Relaxed structures from a DFT study of P substituting for Al at the (101)[010] symmetric tilt grain boundary in θ-CuAl2

They can include metastable forms and reference structures, such as a clean host or a free molecule. Learned potentials proposed many of the starting structures, and made any amorphous part.

A slab (Al111Cu56P), relaxed in r2SCAN with the first 28 atoms held:
168
Lattice="9.0021 -3.8423 0 6.0014 7.6847 0 0 0 38.04" pbc="T T F"
Cu 5.957 0.001 16.125
Cu 11.958 0.001 16.125
Cu 8.958 3.843 16.125
Cu 14.96 3.843 16.125
Al 8.061 -1.443 16.526
Al 5.061 2.399 16.526
Al 11.062 2.399 16.526
Al 8.061 6.241 16.526
Cu 6.03 -1.553 18.077
Al 4.078 0.04 18.078
Al 10.079 0.041 18.078
Al 1.004 0.894 18.084
Al 7.005 0.895 18.084
Cu 3.03 2.289 18.077
Cu 9.031 2.29 18.077
Al 7.079 3.883 18.078
Al 13.08 3.883 18.078
Al 4.005 4.737 18.084
Al 10.006 4.737 18.084
Cu 6.03 6.132 18.077
Al 8.042 -1.456 19.645
Al 5.041 2.386 19.645
Al 11.043 2.386 19.645
Al 8.042 6.228 19.645
Cu 5.951 -0.002 20.035
Cu 11.953 -0.001 20.035
Cu 8.952 3.841 20.035
Cu 14.954 3.84 20.035
Al 10.423 1.915 6.442
Al 6.712 -2.58 6.502
Al 4.387 1.768 6.458
Al 7.311 5.643 6.489
Cu 12.043 0.066 6.74
Cu 8.93 3.851 6.74
Cu 5.989 -0.098 6.751
Cu 14.915 3.863 6.79
Al 3.99 -1.554 7.068
Al 7.004 2.21 7.098
Al 13.015 2.333 7.156
P 9.683 -1.838 7.691
Al 2.061 -0.148 8.325
Al 8.004 -0.126 8.258
Al 5.028 3.738 8.292
Al 10.957 3.788 8.375
Cu 2.91 2.246 8.543
Cu 8.995 2.196 8.593
Cu 5.982 -1.604 8.7
Cu 5.995 6.054 8.658
Al 4.957 0.693 8.969
Al 11.042 0.772 8.976
Al 8.004 4.53 8.992
Al 7.955 -3.189 9.055
Al 3.932 -1.65 10.195
Al 9.988 -1.617 10.224
Al 6.94 2.183 10.157
Al 12.951 2.179 10.219
Cu 2.967 0.711 10.514
Cu 8.986 0.688 10.487
Cu 5.964 4.508 10.521
Cu 11.96 4.536 10.567
Al 3.91 3.041 10.826
Al 6.946 -0.783 10.855
Al 9.925 3.028 10.875
Al 6.946 6.877 10.852
Al 5.012 0.691 12.029
Al 11.032 0.696 12.043
Al 8.016 4.527 12.034
Al 8.02 -3.158 12.059
Cu 2.977 -0.812 12.394
Cu 8.987 -0.805 12.386
Cu 5.977 3.024 12.392
Cu 11.985 3.035 12.421
Al 2.049 1.541 12.741
Al 8.025 1.536 12.692
Al 5.024 5.371 12.724
Al 11.019 5.386 12.742
Al 6.947 -0.812 13.906
Al 3.952 3.032 13.924
Al 9.935 3.023 13.914
Al 6.935 6.871 13.902
Cu 8.989 -2.308 14.264
Cu 5.988 1.528 14.261
Cu 11.985 1.53 14.275
Cu 8.972 5.374 14.272
Al 3.951 0.02 14.588
Al 9.95 0.024 14.59
Al 6.945 3.861 14.591
Al 12.95 3.869 14.606
Al 2.085 1.536 15.721
Al 8.084 1.529 15.724
Al 5.083 5.373 15.723
Al 11.08 5.379 15.72
Al 2.079 1.534 20.45
Al 5.079 5.375 20.449
Al 8.08 1.535 20.45
Al 11.081 5.376 20.45
Al 3.946 0.029 21.574
Al 9.948 0.029 21.575
Al 6.947 3.872 21.575
Al 12.948 3.87 21.574
Cu 8.984 -2.308 21.893
Cu 5.984 1.534 21.893
Cu 11.985 1.534 21.893
Cu 8.984 5.376 21.894
Al 6.945 -0.811 22.248
Al 3.946 3.032 22.248
Al 9.946 3.031 22.248
Al 6.945 6.873 22.248
Al 2.037 1.533 23.431
Al 8.038 1.533 23.432
Al 5.038 5.375 23.433
Al 11.038 5.376 23.432
Cu 2.99 -0.813 23.774
Cu 8.991 -0.814 23.774
Cu 5.991 3.029 23.775
Cu 11.993 3.029 23.774
Al 8.039 -3.156 24.121
Al 5.038 0.686 24.12
Al 11.039 0.686 24.12
Al 8.038 4.529 24.12
Al 6.954 -0.807 25.31
Al 3.952 3.036 25.309
Al 9.955 3.035 25.309
Al 6.953 6.877 25.31
Cu 2.991 0.692 25.637
Cu 8.993 0.691 25.637
Cu 5.992 4.533 25.638
Cu 11.993 4.534 25.637
Al 3.956 -1.651 25.985
Al 9.958 -1.652 25.985
Al 6.957 2.19 25.985
Al 12.959 2.19 25.986
Al 8.045 -3.146 27.166
Al 5.045 0.697 27.164
Al 11.047 0.697 27.164
Al 8.045 4.539 27.165
Cu 6.008 -1.654 27.506
Cu 3.007 2.189 27.505
Cu 9.009 2.188 27.505
Cu 6.008 6.031 27.506
Al 2.04 -0.154 27.848
Al 8.041 -0.154 27.847
Al 5.04 3.689 27.848
Al 11.043 3.688 27.848
Al 3.981 -1.653 29.031
Al 9.982 -1.652 29.032
Al 6.981 2.19 29.03
Al 12.983 2.19 29.032
Cu 5.997 -0.124 29.37
Cu 2.996 3.719 29.37
Cu 8.998 3.719 29.369
Cu 5.997 7.561 29.371
Al 6.98 -2.429 29.731
Al 3.979 1.414 29.729
Al 9.982 1.414 29.73
Al 6.98 5.257 29.73
Al 2.001 -0.079 30.884
Al 8.003 -0.08 30.881
Al 5.002 3.764 30.882
Al 11.003 3.762 30.883
Cu 9.025 -2.377 31.266
Cu 6.025 1.465 31.265
Cu 12.026 1.465 31.267
Cu 9.025 5.307 31.265
Al 4.68 -0.602 31.53
Al 10.682 -0.603 31.531
Al 7.682 3.24 31.53
Al 13.683 3.24 31.532

A slab (Al111Cu56P), relaxed in r2SCAN with the first 28 atoms held:
168
Lattice="9.0021 -3.8423 0 6.0014 7.6847 0 0 0 38.04" pbc="T T F"
Cu 5.957 0.001 16.125
Cu 11.958 0.001 16.125
Cu 8.958 3.843 16.125
Cu 14.96 3.843 16.125
Al 8.061 -1.443 16.526
Al 5.061 2.399 16.526
Al 11.062 2.399 16.526
Al 8.061 6.241 16.526
Cu 6.03 -1.553 18.077
Al 4.078 0.04 18.078
Al 10.079 0.041 18.078
Al 1.004 0.894 18.084
Al 7.005 0.895 18.084
Cu 3.03 2.289 18.077
Cu 9.031 2.29 18.077
Al 7.079 3.883 18.078
Al 13.08 3.883 18.078
Al 4.005 4.737 18.084
Al 10.006 4.737 18.084
Cu 6.03 6.132 18.077
Al 8.042 -1.456 19.645
Al 5.041 2.386 19.645
Al 11.043 2.386 19.645
Al 8.042 6.228 19.645
Cu 5.951 -0.002 20.035
Cu 11.953 -0.001 20.035
Cu 8.952 3.841 20.035
Cu 14.954 3.84 20.035
Al 7.315 -2.094 6.502
Al 4.315 1.749 6.5
Al 10.314 1.748 6.498
Al 7.317 5.593 6.499
Cu 5.969 -0.022 6.764
Cu 11.971 -0.021 6.762
Cu 8.97 3.821 6.763
Cu 14.972 3.821 6.763
Al 3.991 -1.564 7.147
Al 9.993 -1.563 7.145
Al 6.993 2.278 7.147
Al 12.993 2.278 7.146
Al 2.009 -0.074 8.305
Al 8.011 -0.075 8.306
Al 5.01 3.768 8.305
Al 11.012 3.767 8.306
Cu 5.997 -1.616 8.655
Cu 2.996 2.227 8.654
Cu 8.998 2.226 8.655
Cu 5.997 6.068 8.654
Al 8.015 -3.141 9.009
Al 5.014 0.702 9.008
Al 11.015 0.702 9.007
Al 8.014 4.544 9.007
Al 3.955 -1.64 10.18
Al 9.957 -1.64 10.18
Al 6.955 2.202 10.18
Al 12.956 2.201 10.18
Cu 2.979 0.694 10.529
Cu 8.98 0.694 10.53
Cu 5.979 4.536 10.529
Cu 11.981 4.536 10.53
Al 6.944 -0.799 10.857
Al 3.944 3.042 10.856
Al 9.946 3.042 10.856
Al 6.944 6.885 10.855
Al 8.027 -3.153 12.045
Al 5.025 0.689 12.046
Al 11.028 0.689 12.046
Al 8.026 4.531 12.044
Cu 2.982 -0.809 12.396
Cu 8.984 -0.81 12.397
Cu 5.984 3.033 12.397
Cu 11.985 3.033 12.397
Al 2.024 1.539 12.721
Al 8.024 1.539 12.721
Al 5.024 5.382 12.72
Al 11.026 5.382 12.721
Al 6.94 -0.813 13.909
Al 3.938 3.029 13.909
Al 9.94 3.029 13.909
Al 6.94 6.872 13.909
Cu 8.983 -2.308 14.27
Cu 5.982 1.534 14.271
Cu 11.984 1.534 14.271
Cu 8.982 5.377 14.27
Al 3.948 0.022 14.591
Al 9.951 0.022 14.592
Al 6.95 3.863 14.592
Al 12.951 3.864 14.592
Al 2.082 1.533 15.721
Al 8.084 1.533 15.72
Al 5.083 5.375 15.72
Al 11.084 5.376 15.719
Al 2.083 1.53 20.448
Al 8.077 1.536 20.451
Al 5.083 5.373 20.451
Al 11.078 5.375 20.453
Al 3.947 0.027 21.589
Al 9.946 0.03 21.567
Al 6.95 3.867 21.586
Al 12.946 3.868 21.569
Cu 8.981 -2.309 21.882
Cu 5.981 1.531 21.901
Cu 11.986 1.53 21.892
Cu 8.982 5.375 21.901
Al 3.947 3.03 22.248
Al 9.942 3.029 22.247
Al 6.945 6.874 22.246
Al 6.939 -0.812 22.252
Al 2.04 1.531 23.418
Al 8.035 1.529 23.449
Al 5.038 5.368 23.439
Al 11.032 5.378 23.434
Cu 2.979 -0.815 23.79
Cu 8.987 -0.807 23.754
Cu 5.989 3.022 23.788
Cu 11.984 3.025 23.767
Al 8.03 -3.16 24.102
Al 5.037 0.682 24.141
Al 11.036 0.678 24.115
Al 8.036 4.518 24.131
Al 6.98 -0.813 25.334
Al 3.946 3.034 25.331
Al 9.951 3.026 25.321
Al 6.949 6.878 25.323
Cu 11.979 4.535 25.626
Cu 2.989 0.692 25.66
Cu 9.001 0.667 25.669
Cu 5.992 4.528 25.659
Al 9.956 -1.669 25.915
Al 3.966 -1.655 25.997
Al 6.956 2.18 26.008
Al 12.98 2.202 25.97
Al 8.029 -3.175 27.1
Al 11.082 0.743 27.133
Al 5.032 0.694 27.185
Al 8.055 4.535 27.168
Cu 6.054 -1.651 27.511
Cu 2.955 2.195 27.542
Cu 9.019 2.168 27.531
Cu 6.025 6.047 27.532
Al 8.204 -0.253 27.939
Al 2.062 -0.129 27.885
Al 5.041 3.682 27.868
Al 11.037 3.709 27.851
P 9.987 -1.592 29.038
Al 12.983 2.206 29.007
Al 4.009 -1.626 29.053
Al 7.019 2.173 29.05
Cu 6.071 -0.121 29.361
Cu 2.96 3.715 29.375
Cu 9.004 3.759 29.374
Cu 6.023 7.648 29.356
Al 7.016 5.31 29.75
Al 6.901 -2.447 29.767
Al 4.056 1.383 29.761
Al 9.957 1.475 29.787
Al 5.028 3.78 30.843
Al 2.072 -0.066 30.96
Al 7.959 -0.049 31.029
Al 10.976 3.77 30.967
Cu 9.014 -2.372 31.24
Cu 12.03 1.466 31.241
Cu 6.039 1.488 31.306
Cu 9.041 5.332 31.307
Al 4.841 -0.696 31.538
Al 10.663 -0.65 31.473
Al 7.72 3.248 31.54
Al 13.687 3.235 31.502
